Relaxed point defects in Bi3ScS6 (R-3)

Each is one defect in a periodic cell, named by the atoms that it adds and removes. Nearby atoms may have rearranged, and its site needn't be the most stable one. Unless it was free, the lattice is the bulk crystal's, which may come from another functional.

Zr in place of one Bi atom (Bi17S36Sc6Zr, charge +1), relaxed in r2SCAN+rVV10:
60
Lattice="5.8703 -10.1676 0 -5.8703 -10.1676 0 0 0 -13.0884" pbc="T T T"
Sc -0.013 -20.248 -13.047
S 2.152 -13.898 -12.256
S -0.771 -11.584 -12.309
S -1.293 -15.549 -12.124
S -4.76 -8.388 -11.479
S 0.749 -1.883 -11.525
S 3.91 -9.71 -11.373
Bi -2.826 -6.229 -11.352
Bi 0.911 -9.552 -11.35
Bi 1.881 -4.628 -11.312
Sc -0.005 -13.61 -10.913
Bi 4.036 -12.304 -10.472
Bi -3.045 -10.748 -10.482
Zr -0.989 -17.601 -10.45
S -1.239 -8.366 -10.328
S 2.195 -7.1 -10.294
S -0.701 -4.856 -10.32
S 0.636 -15.687 -9.561
S -2.172 -13.182 -9.568
S 1.343 -11.888 -9.551
Sc 0.033 -6.789 -8.747
S -0.864 -18.3 -8.036
S 4.549 -11.932 -7.911
S -3.694 -10.438 -7.922
S 0.747 -8.705 -7.196
S -2.027 -6.449 -7.246
S 1.314 -5.169 -7.245
Bi 0.902 -16.238 -6.964
Bi 1.864 -11.431 -6.973
Bi -2.817 -12.964 -6.944
Sc 5.857 -10.143 -6.583
Bi -1.887 -8.897 -6.145
Bi 2.812 -7.315 -6.132
Bi -0.881 -4.084 -6.119
S -1.31 -15.154 -5.896
S 2.026 -13.912 -5.926
S -0.74 -11.62 -5.898
S 3.704 -9.855 -5.229
S -4.535 -8.424 -5.225
S 0.801 -1.992 -5.177
Sc -0.017 -13.574 -4.358
S -1.321 -8.479 -3.555
S 2.206 -7.031 -3.524
S -0.78 -4.725 -3.518
S 1.315 -11.971 -2.874
S 0.722 -15.484 -2.788
S -2.056 -13.252 -2.793
Bi 3.078 -9.638 -2.626
Bi -3.965 -8.017 -2.624
Bi 0.906 -2.648 -2.561
Sc 0.016 -6.766 -2.17
Bi 2.79 -14.107 -1.759
Bi -0.888 -10.852 -1.798
Bi -1.904 -15.748 -1.747
S -0.74 -18.412 -1.604
S -3.812 -10.437 -1.462
S 4.54 -11.73 -1.419
S 0.839 -8.814 -0.828
S -2.179 -6.504 -0.816
S 1.338 -5.012 -0.803

Zr in place of one Bi atom (Bi17S36Sc6Zr, atomic moments summing to 0.7 μB), loosely relaxed in r2SCAN+rVV10:
60
Lattice="5.8703 -10.1676 0 -5.8703 -10.1676 0 0 0 -13.0884" pbc="T T T"
Sc -0.019 -20.242 -13.043
S 2.146 -13.913 -12.263
S -0.739 -11.589 -12.282
S -1.3 -15.544 -12.149
S -4.728 -8.402 -11.489
S 0.748 -1.877 -11.536
S 3.906 -9.699 -11.4
Bi 0.924 -9.548 -11.328
Bi -2.833 -6.221 -11.336
Bi 1.9 -4.643 -11.322
Sc -0.001 -13.679 -10.878
Bi 4.026 -12.269 -10.496
Bi -3.044 -10.732 -10.499
Zr -0.946 -17.575 -10.435
S -1.238 -8.361 -10.316
S 2.208 -7.077 -10.255
S -0.697 -4.85 -10.325
S -2.185 -13.202 -9.578
S 1.34 -11.892 -9.571
S 0.673 -15.707 -9.523
Sc 0.036 -6.77 -8.748
S -0.857 -18.286 -8.016
S 4.556 -11.917 -7.933
S -3.684 -10.424 -7.936
S 0.752 -8.7 -7.216
S -2.014 -6.442 -7.215
S 1.296 -5.151 -7.23
Bi -2.843 -13 -6.961
Bi 1.885 -11.398 -6.989
Bi 0.95 -16.291 -6.859
Sc -0.008 -20.289 -6.609
Bi -1.866 -8.931 -6.167
Bi 2.832 -7.304 -6.145
Bi -0.924 -4.05 -6.13
S -1.312 -15.145 -5.902
S 2.031 -13.882 -5.933
S -0.729 -11.631 -5.936
S 3.709 -9.846 -5.232
S -4.5 -8.477 -5.212
S 0.8 -1.973 -5.196
Sc -0.013 -13.566 -4.374
S -1.312 -8.496 -3.555
S 2.205 -7.048 -3.532
S -0.779 -4.726 -3.528
S 1.311 -11.969 -2.871
S 0.732 -15.496 -2.826
S -2.042 -13.239 -2.789
Bi 3.082 -9.635 -2.624
Bi -3.934 -8.032 -2.612
Bi 0.895 -2.658 -2.585
Sc 0.016 -6.776 -2.18
Bi -1.905 -15.742 -1.757
Bi 2.784 -14.117 -1.773
Bi -0.885 -10.859 -1.763
S -0.731 -18.412 -1.618
S -3.807 -10.444 -1.452
S 4.55 -11.736 -1.426
S 0.851 -8.811 -0.819
S -2.169 -6.501 -0.815
S 1.334 -5.011 -0.827

Zr in place of one Bi atom (Bi17S36Sc6Zr, charge +1), relaxed in HSE06:
60
Lattice="5.8703 -10.1676 0 -5.8703 -10.1676 0 0 0 -13.0884" pbc="T T T"
Sc -0.014 -20.239 -13.052
S -0.751 -11.569 -12.297
S 2.157 -13.917 -12.25
S -1.298 -15.549 -12.109
S -4.779 -8.369 -11.484
S 0.749 -1.864 -11.507
S 3.916 -9.706 -11.361
Bi 0.884 -9.537 -11.371
Bi -2.794 -6.221 -11.374
Bi 1.874 -4.665 -11.328
Sc -0.002 -13.614 -10.913
Zr -0.978 -17.601 -10.448
Bi 4.049 -12.259 -10.447
Bi -3.074 -10.759 -10.45
S -1.223 -8.356 -10.338
S 2.205 -7.1 -10.307
S -0.688 -4.867 -10.338
S 0.606 -15.695 -9.56
S -2.169 -13.155 -9.573
S 1.362 -11.895 -9.562
Sc 0.045 -6.789 -8.739
S -0.859 -18.288 -8.042
S 4.53 -11.921 -7.899
S -3.694 -10.463 -7.905
S 0.749 -8.695 -7.173
S -2.012 -6.452 -7.225
S 1.308 -5.172 -7.216
Bi 0.867 -16.225 -6.982
Bi -2.786 -12.949 -6.961
Bi 1.851 -11.468 -6.996
Sc 5.85 -10.134 -6.584
Bi -1.879 -8.86 -6.127
Bi 2.786 -7.334 -6.115
Bi -0.854 -4.101 -6.103
S 2.007 -13.913 -5.952
S -1.308 -15.154 -5.907
S -0.738 -11.634 -5.914
S 3.701 -9.837 -5.23
S -4.514 -8.436 -5.233
S 0.777 -2 -5.189
Sc -0.019 -13.58 -4.356
S -1.335 -8.47 -3.544
S 2.211 -7.052 -3.511
S -0.755 -4.717 -3.511
S 1.301 -11.978 -2.854
S 0.721 -15.478 -2.771
S -2.042 -13.267 -2.767
Bi 3.111 -9.628 -2.641
Bi -3.963 -8.047 -2.643
Bi 0.879 -2.637 -2.584
Sc 0.019 -6.768 -2.168
Bi -0.87 -10.874 -1.778
Bi -1.901 -15.733 -1.732
Bi 2.754 -14.12 -1.74
S -0.738 -18.416 -1.628
S -3.832 -10.434 -1.498
S 4.556 -11.723 -1.45
S 0.809 -8.834 -0.838
S -2.178 -6.48 -0.823
S 1.357 -5.027 -0.807

Zr in place of one Bi atom (Bi17S36Sc6Zr, atomic moments summing to 0.7 μB), relaxed in HSE06:
60
Lattice="5.8703 -10.1676 0 -5.8703 -10.1676 0 0 0 -13.0884" pbc="T T T"
Sc -0.012 -20.232 -13.045
S 2.143 -13.931 -12.261
S -0.719 -11.578 -12.271
S -1.31 -15.53 -12.147
S -4.72 -8.402 -11.489
S 0.743 -1.86 -11.513
S 3.914 -9.697 -11.404
Bi 0.898 -9.528 -11.354
Bi -2.803 -6.22 -11.356
Bi 1.893 -4.686 -11.33
Sc 0 -13.683 -10.879
Bi 4.032 -12.212 -10.472
Bi -3.088 -10.736 -10.465
Zr -0.927 -17.568 -10.442
S -1.225 -8.361 -10.323
S 2.223 -7.084 -10.258
S -0.686 -4.87 -10.345
S -2.181 -13.181 -9.574
S 1.349 -11.89 -9.578
S 0.655 -15.718 -9.522
Sc 0.05 -6.771 -8.756
S -0.838 -18.259 -8.008
S 4.537 -11.904 -7.918
S -3.687 -10.454 -7.915
S 0.75 -8.69 -7.194
S -2.008 -6.453 -7.208
S 1.296 -5.159 -7.209
Bi -2.798 -12.984 -6.974
Bi 1.873 -11.445 -7.011
Bi 0.891 -16.28 -6.891
Sc -0.02 -20.271 -6.613
Bi -1.86 -8.889 -6.144
Bi 2.8 -7.342 -6.136
Bi -0.887 -4.082 -6.114
S 2.02 -13.875 -5.955
S -1.314 -15.14 -5.902
S -0.729 -11.639 -5.943
S 3.706 -9.829 -5.227
S -4.481 -8.489 -5.217
S 0.76 -1.991 -5.206
Sc -0.01 -13.565 -4.366
S -1.323 -8.486 -3.549
S 2.205 -7.068 -3.524
S -0.76 -4.718 -3.523
S 0.732 -15.484 -2.808
S -2.027 -13.252 -2.764
S 1.302 -11.974 -2.843
Bi 3.117 -9.611 -2.636
Bi -3.931 -8.058 -2.63
Bi 0.867 -2.644 -2.611
Sc 0.023 -6.776 -2.177
Bi -1.906 -15.721 -1.737
Bi 2.749 -14.133 -1.748
Bi -0.863 -10.886 -1.743
S -0.724 -18.409 -1.638
S 4.571 -11.728 -1.466
S -3.824 -10.442 -1.504
S 0.813 -8.828 -0.828
S -2.168 -6.48 -0.825
S 1.35 -5.03 -0.828

Sb in place of one Bi atom (Bi17S36SbSc6, charge +2), relaxed in r2SCAN+rVV10:
60
Lattice="5.8703 -10.1676 0 -5.8703 -10.1676 0 0 0 -13.0884" pbc="T T T"
S -1.331 -15.168 -12.28
S 2.178 -13.853 -12.303
S -0.812 -11.503 -12.293
S 0.823 -2.044 -11.67
Bi -2.898 -6.101 -11.428
Bi 1.989 -4.675 -11.373
Bi 0.748 -9.502 -11.339
S 4.54 -9.664 -11.158
S 0.657 -19.133 -11.068
Sc 0.043 -13.465 -10.911
Bi 4.165 -12.399 -10.475
Bi -3.047 -10.941 -10.431
S -0.853 -4.909 -10.379
S -1.379 -8.413 -10.324
Sb -1.008 -17.18 -10.222
S 2.042 -7.115 -10.239
S 1.468 -11.765 -9.632
S -2.121 -13.274 -9.495
S 0.758 -15.461 -9.445
Sc -0.055 -6.814 -8.738
S -0.865 -18.222 -7.902
S 4.594 -11.996 -7.924
S -3.704 -10.509 -7.883
S 1.261 -5.147 -7.317
S 0.694 -8.716 -7.211
S -2.065 -6.465 -7.191
Bi 1.874 -11.415 -7
Bi -2.843 -12.999 -6.884
Bi 0.897 -16.247 -6.849
Sc 5.86 -10.17 -6.576
Bi 2.765 -7.29 -6.166
Bi -1.878 -8.94 -6.145
Bi -0.914 -4.098 -6.132
S 2.037 -13.868 -5.921
S -0.724 -11.631 -5.948
S -1.341 -15.169 -5.835
S 3.675 -9.85 -5.269
S -4.566 -8.45 -5.218
S 0.77 -2.01 -5.159
Sc -0.004 -13.542 -4.378
S -1.306 -8.519 -3.564
S 2.199 -7.062 -3.542
S -0.776 -4.77 -3.53
S 0.741 -15.491 -2.864
S 1.338 -11.942 -2.901
S -2.056 -13.228 -2.832
Bi 3.098 -9.604 -2.661
Bi -3.991 -8.013 -2.659
Bi 0.907 -2.74 -2.596
Sc 0.025 -6.804 -2.192
Bi -1.917 -15.682 -1.815
Bi 2.805 -14.162 -1.839
Bi -0.834 -10.808 -1.844
S -3.757 -10.458 -1.563
S -0.697 -18.401 -1.523
S 4.528 -11.772 -1.484
S 0.856 -8.821 -0.841
S -2.173 -6.496 -0.839
S 1.363 -5.084 -0.828
Sc -5.795 -10.232 -0.194

Sb in place of one Bi atom (Bi17S36SbSc6, charge +4), loosely relaxed in r2SCAN+rVV10:
60
Lattice="5.8703 -10.1676 0 -5.8703 -10.1676 0 0 0 -13.0884" pbc="T T T"
S -0.892 -11.595 -12.463
S 2.054 -13.982 -12.323
S 3.806 -9.945 -11.611
Bi 0.813 -9.552 -11.488
Bi -2.837 -6.32 -11.468
S 0.651 -1.894 -11.464
S -4.852 -8.483 -11.308
Bi 1.621 -4.407 -11.29
Sc 0.106 -13.244 -10.906
Bi 3.941 -12.44 -10.454
Bi -3.078 -10.631 -10.519
S 2.088 -7.219 -10.51
Sb 4.574 -7.98 -10.382
S -1.271 -8.399 -10.336
S -0.738 -4.935 -10.348
S -1.019 -15.608 -10.131
S -2.116 -13.03 -9.663
S 1.364 -11.65 -9.538
S 0.874 -15.355 -9.445
Sc 0.08 -6.887 -8.742
S -0.968 -18.391 -8.019
S -3.688 -10.415 -7.963
S 4.538 -12.018 -7.923
S 1.389 -5.18 -7.403
S -1.997 -6.45 -7.316
S 0.789 -8.701 -7.138
Bi -2.772 -12.908 -7.008
Bi 1.904 -11.368 -6.874
Bi 1.014 -16.19 -6.799
Sc 0.012 -0.092 -6.597
Bi -1.884 -8.891 -6.162
Bi -0.824 -4.133 -6.183
Bi 2.828 -7.206 -6.137
S -1.268 -15.13 -6.003
S 2.1 -13.921 -5.863
S -0.731 -11.594 -5.896
S -4.557 -8.458 -5.278
S 3.735 -9.852 -5.241
S 0.885 -2.049 -5.246
Sc -0.025 -13.581 -4.401
S -1.281 -8.401 -3.61
S -0.787 -4.701 -3.533
S 2.354 -6.84 -3.443
S 0.683 -15.517 -2.876
S -2.123 -13.316 -2.937
S 1.338 -11.975 -2.936
Bi -3.986 -8.034 -2.679
Bi 3.157 -9.687 -2.628
Bi 0.898 -2.678 -2.623
Sc 0.032 -6.703 -2.182
Bi -0.854 -10.772 -1.941
Bi -1.914 -15.661 -1.805
Bi 2.745 -14.094 -1.846
S -0.698 -18.403 -1.576
S -3.762 -10.45 -1.489
S 4.528 -11.742 -1.434
S 0.819 -8.825 -0.964
S -2.194 -6.541 -0.876
S 1.316 -4.916 -0.751
Sc -5.806 -10.116 -0.082

Sb in place of one Bi atom (Bi17S36SbSc6, charge -2), loosely relaxed in r2SCAN+rVV10:
60
Lattice="5.8703 -10.1676 0 -5.8703 -10.1676 0 0 0 -13.0884" pbc="T T T"
Sc 0.004 -20.27 -12.979
S -1.326 -15.311 -12.268
S 2.127 -13.928 -12.277
S -0.945 -11.64 -12.316
S 0.734 -1.896 -11.492
Bi 1.33 -9.879 -11.436
S -4.62 -8.522 -11.446
Bi -2.822 -6.4 -11.258
Bi 1.923 -4.534 -11.276
S 4.02 -9.652 -11.205
Sc -0.002 -13.58 -10.907
Bi 3.865 -12.403 -10.602
Bi -3.011 -10.557 -10.552
S -1.188 -8.407 -10.376
S 2.027 -7.168 -10.449
Sb -1.235 -17.372 -10.34
S -0.689 -4.867 -10.346
S 1.003 -15.447 -9.483
S -2.122 -13.217 -9.528
S 1.35 -11.859 -9.519
Sc 0.014 -6.821 -8.822
S -0.83 -18.264 -7.892
S 4.543 -11.92 -7.919
S -3.703 -10.43 -7.913
S 1.33 -5.175 -7.305
S 0.767 -8.707 -7.21
S -2.011 -6.454 -7.237
Bi 0.91 -16.217 -6.99
Bi -2.788 -12.954 -6.985
Bi 1.97 -11.425 -6.925
Sc 5.848 -10.169 -6.585
Bi -1.923 -8.892 -6.154
Bi 2.81 -7.327 -6.16
Bi -0.85 -4.047 -6.175
S -1.291 -15.116 -5.901
S -0.72 -11.611 -5.92
S 2.087 -13.863 -5.835
S 3.714 -9.833 -5.185
S -4.519 -8.465 -5.193
S 0.78 -2.008 -5.163
Sc -0.009 -13.535 -4.357
S -1.363 -8.451 -3.558
S 2.165 -7.059 -3.548
S -0.775 -4.729 -3.549
S 0.718 -15.466 -2.802
S -2.074 -13.209 -2.84
S 1.294 -11.953 -2.828
Bi 3.042 -9.561 -2.559
Bi -3.956 -8.021 -2.596
Bi 0.854 -2.679 -2.543
Sc 0.012 -6.762 -2.162
Bi -1.911 -15.661 -1.753
Bi 2.799 -14.126 -1.743
Bi -0.887 -10.839 -1.73
S -0.766 -18.381 -1.499
S -3.851 -10.446 -1.498
S 4.529 -11.732 -1.389
S 0.832 -8.8 -0.862
S -2.176 -6.496 -0.829
S 1.324 -5.006 -0.806

Sb in place of one Bi atom (Bi17S36SbSc6, charge -1, atomic moments summing to 0.6 μB), relaxed in r2SCAN+rVV10:
60
Lattice="5.8703 -10.1676 0 -5.8703 -10.1676 0 0 0 -13.0884" pbc="T T T"
Sc -0.007 -20.299 -13.03
S -1.32 -15.269 -12.288
S 2.17 -13.861 -12.271
S -0.832 -11.547 -12.274
S -4.631 -8.528 -11.459
S 0.75 -1.922 -11.519
S 3.917 -9.765 -11.375
Bi 1.012 -9.541 -11.264
Bi -2.852 -6.254 -11.312
Bi 1.949 -4.602 -11.314
Sc 0.007 -13.557 -10.922
Sb -0.928 -17.624 -10.454
Bi 3.979 -12.377 -10.524
Bi -3.007 -10.699 -10.495
S -1.274 -8.391 -10.265
S 2.041 -7.116 -10.269
S -0.717 -4.862 -10.335
S 0.838 -15.549 -9.551
S 1.351 -11.827 -9.554
S -2.147 -13.241 -9.542
Sc 0.004 -6.773 -8.757
S -0.79 -18.32 -7.973
S 4.551 -11.925 -7.901
S -3.693 -10.462 -7.904
S 0.732 -8.695 -7.175
S -2.038 -6.439 -7.191
S 1.3 -5.158 -7.233
Bi 0.905 -16.243 -6.99
Bi -2.803 -12.986 -6.958
Bi 1.914 -11.408 -6.964
Sc -0.002 -0.004 -6.579
Bi 2.802 -7.333 -6.154
Bi -1.92 -8.897 -6.142
Bi -0.885 -4.046 -6.127
S -1.297 -15.146 -5.88
S 2.044 -13.872 -5.914
S -0.725 -11.619 -5.931
S 3.715 -9.84 -5.208
S -4.545 -8.427 -5.207
S 0.811 -2.003 -5.16
Sc 0 -13.541 -4.366
S -1.347 -8.488 -3.55
S 2.165 -7.074 -3.568
S -0.777 -4.73 -3.529
S 1.312 -11.943 -2.857
S 0.738 -15.46 -2.804
S -2.042 -13.195 -2.818
Bi 3.069 -9.572 -2.591
Bi -3.959 -8.014 -2.6
Bi 0.897 -2.676 -2.552
Sc 0.014 -6.778 -2.169
Bi -1.894 -15.661 -1.76
Bi 2.818 -14.108 -1.76
Bi -0.868 -10.816 -1.745
S -0.738 -18.387 -1.528
S -3.82 -10.443 -1.482
S 4.554 -11.738 -1.446
S 0.847 -8.783 -0.826
S -2.179 -6.493 -0.831
S 1.332 -5.027 -0.827

Sb in place of one Bi atom (Bi17S36SbSc6, charge +3, atomic moments summing to 0.7 μB), loosely relaxed in r2SCAN+rVV10:
60
Lattice="5.8703 -10.1676 0 -5.8703 -10.1676 0 0 0 -13.0884" pbc="T T T"
S -0.894 -11.601 -12.429
S 2.016 -13.983 -12.328
S 3.726 -10.044 -11.706
Bi 0.805 -9.514 -11.456
Bi -2.858 -6.338 -11.468
S 0.604 -1.907 -11.455
S -4.817 -8.513 -11.418
Bi 1.594 -4.439 -11.265
Sc 0.075 -13.255 -10.841
Bi 3.875 -12.433 -10.475
Bi -3.098 -10.634 -10.537
S 2.023 -7.182 -10.49
Sb 4.595 -8.018 -10.407
S -1.315 -8.407 -10.288
S -0.782 -4.937 -10.326
S -0.819 -15.62 -10.173
S -2.171 -13.003 -9.657
S 1.322 -11.611 -9.51
S 1.051 -15.364 -9.407
Sc 0.068 -6.874 -8.744
S -0.864 -18.323 -7.971
S -3.701 -10.382 -7.963
S 4.524 -11.945 -7.935
S 1.384 -5.162 -7.399
S -1.992 -6.439 -7.269
S 0.81 -8.681 -7.132
Bi -2.783 -12.888 -7.03
Bi 1.92 -11.358 -6.869
Bi 1.028 -16.202 -6.793
Sc 0.008 -0.055 -6.586
Bi -1.871 -8.895 -6.159
Bi 2.866 -7.198 -6.151
Bi -0.828 -4.098 -6.195
S -1.26 -15.097 -6.04
S 2.11 -13.893 -5.854
S -0.732 -11.587 -5.905
S 3.736 -9.823 -5.214
S -4.518 -8.476 -5.244
S 0.865 -2.035 -5.245
Sc -0.027 -13.573 -4.414
S -1.269 -8.427 -3.602
S -0.797 -4.726 -3.567
S 2.377 -6.835 -3.436
S 0.677 -15.535 -2.909
S -2.107 -13.33 -2.932
S 1.317 -11.977 -2.923
Bi -3.96 -8.056 -2.656
Bi 3.139 -9.677 -2.621
Bi 0.895 -2.71 -2.647
Sc 0.043 -6.702 -2.189
Bi -0.865 -10.792 -1.906
Bi -1.896 -15.67 -1.791
Bi 2.735 -14.104 -1.842
S -0.701 -18.427 -1.588
S 4.538 -11.776 -1.522
S -3.783 -10.491 -1.515
S 0.782 -8.82 -0.946
S -2.173 -6.514 -0.89
S 1.322 -4.937 -0.741
Sc -5.837 -10.165 -0.083

Sb in place of one Bi atom (Bi17S36SbSc6, charge +4), loosely relaxed in HSE06:
60
Lattice="5.8703 -10.1676 0 -5.8703 -10.1676 0 0 0 -13.0884" pbc="T T T"
S -0.864 -11.578 -12.439
S 2.034 -14.019 -12.322
S 3.827 -9.95 -11.576
Bi 0.802 -9.543 -11.491
Bi -2.822 -6.303 -11.503
S 0.656 -1.88 -11.454
S 0.957 -18.608 -11.306
Bi 1.601 -4.404 -11.329
Sc 0.101 -13.255 -10.885
Bi -3.088 -10.643 -10.491
S 2.132 -7.215 -10.533
Bi 3.971 -12.418 -10.416
S -0.728 -4.951 -10.355
S -1.247 -8.389 -10.345
Sb 4.575 -8.014 -10.326
S -1.031 -15.677 -10.156
S -2.124 -12.988 -9.67
S 0.849 -15.379 -9.48
S 1.392 -11.669 -9.546
Sc 0.099 -6.899 -8.732
S -0.988 -18.388 -7.989
S -3.685 -10.429 -7.952
S 4.528 -12.006 -7.918
S 1.386 -5.194 -7.371
S -1.964 -6.458 -7.292
S 0.799 -8.695 -7.107
Bi -2.751 -12.883 -7.028
Bi 1.887 -11.372 -6.895
Bi 1.007 -16.145 -6.822
Sc 0.015 -0.082 -6.589
Bi -0.792 -4.15 -6.163
Bi -1.872 -8.856 -6.132
Bi 2.813 -7.208 -6.105
S -1.254 -15.134 -6.027
S 2.084 -13.911 -5.883
S -0.722 -11.606 -5.92
S -4.529 -8.456 -5.288
S 0.867 -2.058 -5.263
S 3.738 -9.847 -5.243
Sc -0.039 -13.589 -4.402
S -1.294 -8.398 -3.593
S -0.761 -4.694 -3.535
S 2.357 -6.852 -3.419
S 0.675 -15.513 -2.869
S -2.135 -13.325 -2.945
S 1.316 -11.989 -2.918
Bi -3.99 -8.067 -2.688
Bi 3.195 -9.69 -2.644
Bi 0.877 -2.669 -2.65
Sc 0.033 -6.699 -2.177
Bi -0.833 -10.781 -1.911
Bi -1.924 -15.635 -1.833
Bi 2.69 -14.109 -1.829
S -0.701 -18.415 -1.611
S 4.53 -11.732 -1.459
S -3.768 -10.439 -1.502
S 0.786 -8.836 -0.961
S -2.205 -6.522 -0.895
S 1.318 -4.901 -0.768
Sc -5.807 -10.108 -0.098

Sb in place of one Bi atom (Bi17S36SbSc6, charge +3, atomic moments summing to 0.7 μB), relaxed in HSE06:
60
Lattice="5.8703 -10.1676 0 -5.8703 -10.1676 0 0 0 -13.0884" pbc="T T T"
S -0.875 -11.585 -12.409
S 2.014 -14.017 -12.324
S 3.76 -10.025 -11.649
Bi 0.802 -9.497 -11.455
Bi -2.834 -6.329 -11.499
S 0.609 -1.91 -11.455
S -4.853 -8.501 -11.397
Bi 1.566 -4.471 -11.296
Sc 0.082 -13.261 -10.84
Bi 3.897 -12.399 -10.451
Bi -3.12 -10.654 -10.502
S 2.023 -7.174 -10.501
Sb -1.247 -18.172 -10.379
S -1.303 -8.404 -10.299
S -0.782 -4.95 -10.341
S -0.824 -15.626 -10.173
S -2.156 -12.993 -9.654
S 1.348 -11.625 -9.521
S 1.038 -15.363 -9.426
Sc 0.079 -6.881 -8.738
S -0.875 -18.311 -7.973
S 4.505 -11.943 -7.924
S -3.696 -10.403 -7.947
S 1.371 -5.173 -7.359
S -1.969 -6.446 -7.243
S 0.813 -8.675 -7.103
Bi -2.758 -12.868 -7.049
Bi 1.907 -11.38 -6.893
Bi 1.018 -16.165 -6.819
Sc 0.003 -0.043 -6.592
Bi -0.807 -4.116 -6.176
Bi -1.859 -8.863 -6.127
Bi 2.848 -7.209 -6.148
S -1.256 -15.102 -6.049
S 2.093 -13.891 -5.878
S -0.733 -11.599 -5.923
S -4.497 -8.48 -5.253
S 0.84 -2.043 -5.259
S 3.73 -9.808 -5.221
Sc -0.031 -13.577 -4.415
S -1.285 -8.423 -3.581
S -0.77 -4.72 -3.563
S 2.376 -6.853 -3.432
S 0.673 -15.531 -2.901
S -2.109 -13.336 -2.94
S 1.304 -11.985 -2.902
Bi -3.966 -8.09 -2.67
Bi 0.873 -2.697 -2.673
Bi 3.186 -9.67 -2.639
Sc 0.044 -6.702 -2.182
Bi -0.843 -10.805 -1.868
Bi -1.908 -15.651 -1.832
Bi 2.684 -14.117 -1.821
S -0.695 -18.44 -1.613
S 4.538 -11.765 -1.546
S -3.796 -10.482 -1.533
S 0.76 -8.833 -0.949
S -2.183 -6.492 -0.908
S 1.331 -4.935 -0.752
Sc -5.841 -10.165 -0.087

Sb in place of one Bi atom (Bi17S36SbSc6, charge +2), relaxed in HSE06:
60
Lattice="5.8703 -10.1676 0 -5.8703 -10.1676 0 0 0 -13.0884" pbc="T T T"
S -1.355 -15.153 -12.27
S 2.167 -13.874 -12.304
S -0.783 -11.496 -12.285
S 0.817 -2.014 -11.632
Bi -2.857 -6.084 -11.453
Bi 1.99 -4.697 -11.391
Bi 0.746 -9.488 -11.348
S 4.523 -9.694 -11.167
S 0.611 -19.151 -11.054
Sc 0.039 -13.47 -10.911
Bi 4.186 -12.404 -10.441
Bi -3.056 -10.948 -10.411
S -0.85 -4.91 -10.38
S -1.34 -8.406 -10.337
Sb -0.986 -17.208 -10.192
S 2.02 -7.086 -10.242
S 1.478 -11.795 -9.631
S -2.125 -13.257 -9.499
S 0.727 -15.488 -9.449
Sc -0.051 -6.81 -8.734
S -0.849 -18.202 -7.896
S 4.58 -12 -7.907
S -3.705 -10.536 -7.878
S 1.255 -5.152 -7.288
S 0.696 -8.704 -7.184
S -2.051 -6.47 -7.167
Bi 1.86 -11.442 -7.021
Bi -2.81 -12.982 -6.9
Bi 0.879 -16.226 -6.846
Sc 5.861 -10.175 -6.577
Bi -1.865 -8.911 -6.134
Bi 2.74 -7.304 -6.144
Bi -0.889 -4.114 -6.12
S -0.717 -11.636 -5.962
S 2.026 -13.86 -5.936
S -1.328 -15.165 -5.836
S 3.679 -9.83 -5.278
S -4.55 -8.455 -5.234
S 0.757 -2.025 -5.175
Sc -0.004 -13.537 -4.374
S -1.326 -8.512 -3.559
S 2.203 -7.077 -3.536
S -0.756 -4.755 -3.52
S 0.745 -15.476 -2.85
S 1.327 -11.939 -2.885
S -2.049 -13.232 -2.827
Bi 3.124 -9.59 -2.683
Bi -4 -8.042 -2.675
Bi 0.884 -2.723 -2.622
Sc 0.026 -6.806 -2.198
Bi -1.913 -15.643 -1.794
Bi 2.776 -14.169 -1.824
Bi -0.815 -10.815 -1.832
S -0.699 -18.416 -1.567
S -3.773 -10.453 -1.588
S 4.542 -11.77 -1.524
S 0.824 -8.833 -0.851
S -2.172 -6.465 -0.857
S 1.38 -5.091 -0.839
Sc -5.805 -10.233 -0.205

Sb in place of one Bi atom (Bi17S36SbSc6), relaxed in HSE06:
60
Lattice="5.8703 -10.1676 0 -5.8703 -10.1676 0 0 0 -13.0884" pbc="T T T"
Sc 5.851 -10.142 -13.056
S -1.351 -15.255 -12.287
S 2.171 -13.873 -12.26
S -0.773 -11.516 -12.273
S -4.625 -8.55 -11.459
S 0.737 -1.914 -11.52
S 3.883 -9.798 -11.421
Bi -2.767 -6.189 -11.351
Bi 1.929 -4.702 -11.352
Bi 0.89 -9.446 -11.331
Sc -0.007 -13.562 -10.93
Bi 3.996 -12.266 -10.466
Bi -3.084 -10.771 -10.46
Sb -0.791 -17.687 -10.423
S -1.3 -8.377 -10.267
S 2.024 -7.104 -10.263
S -0.734 -4.857 -10.313
S 0.739 -15.628 -9.576
S -2.166 -13.236 -9.557
S 1.35 -11.845 -9.56
Sc -0.011 -6.771 -8.745
S -0.744 -18.331 -7.991
S 4.525 -11.905 -7.897
S -3.693 -10.502 -7.898
S 0.713 -8.69 -7.152
S -2.035 -6.448 -7.152
S 1.284 -5.177 -7.197
Bi 0.88 -16.242 -6.99
Bi -2.774 -12.986 -6.981
Bi 1.884 -11.445 -6.997
Sc -5.86 -10.181 -6.56
Bi -1.894 -8.88 -6.11
Bi 2.752 -7.345 -6.117
Bi -0.874 -4.081 -6.106
S 2.016 -13.882 -5.952
S -1.297 -15.159 -5.896
S -0.729 -11.641 -5.943
S 3.716 -9.833 -5.221
S -4.538 -8.438 -5.209
S 0.791 -2.026 -5.171
Sc -0.002 -13.556 -4.368
S 2.156 -7.102 -3.562
S -1.36 -8.491 -3.541
S -0.775 -4.729 -3.53
S 0.73 -15.462 -2.784
S -2.03 -13.214 -2.798
S 1.301 -11.96 -2.842
Bi 3.105 -9.585 -2.643
Bi -3.989 -8.052 -2.628
Bi 0.871 -2.673 -2.586
Sc -0.002 -6.78 -2.185
Bi -0.867 -10.86 -1.75
Bi -1.89 -15.645 -1.74
Bi 2.771 -14.123 -1.74
S -0.734 -18.411 -1.575
S 4.565 -11.741 -1.504
S -3.841 -10.457 -1.521
S 0.81 -8.805 -0.826
S -2.179 -6.467 -0.834
S 1.345 -5.059 -0.835
